Relaxed surfaces of YZr2N3 (I4/mmm)

Miller indices refer to the conventional cell with roughly a = 3.3 Å, c = 14.1 Å. A slab's termination, or an adsorbate's site, needn't be the most stable one. Unless it was free, the lattice is the bulk crystal's, which may come from another functional.

A (001) slab (6 N, 2 Y and 4 Zr atoms), relaxed in r2SCAN with the first 4 atoms held:
12
Lattice="3.3133 0 0 0 3.3133 0 0 0 26.945" pbc="T T F"
Y 0 0 12.297
N 1.657 1.657 12.297
Zr 1.657 1.657 14.648
N 0 0 14.692
N 1.657 1.657 7.641
Zr 0 0 7.762
N 0 0 9.891
Zr 1.657 1.657 9.954
Zr 0 0 16.942
N 1.657 1.657 16.958
N 0 0 19.21
Y 1.657 1.657 19.282

A (110) slab (15 N, 5 Y and 10 Zr atoms), relaxed in r2SCAN:
30
Lattice="4.6857 0 0 -2.3428 6.9984 0 0 0 24.6714" pbc="T T F"
Y 0 0 7.56
N 2.343 0 7.596
N 0 2.417 7.708
N 2.343 4.582 7.708
Zr 2.343 2.381 7.846
Zr 0 4.617 7.846
N 0 0 9.919
Y 2.343 0 9.983
Zr 0 2.319 10.032
N 2.343 2.385 10.004
N 0 4.613 10.004
Zr 2.343 4.68 10.032
Y 0 0 12.336
N 2.343 0 12.336
Zr 2.343 2.333 12.336
N 0 2.393 12.336
N 2.343 4.606 12.336
Zr 0 4.666 12.336
Zr 0 2.319 14.639
Zr 2.343 4.68 14.639
Y 2.343 0 14.689
N 2.343 2.385 14.667
N 0 4.613 14.667
N 0 0 14.752
Zr 2.343 2.381 16.825
Zr 0 4.617 16.825
N 0 2.417 16.963
N 2.343 4.582 16.963
Y 0 0 17.111
N 2.343 0 17.075
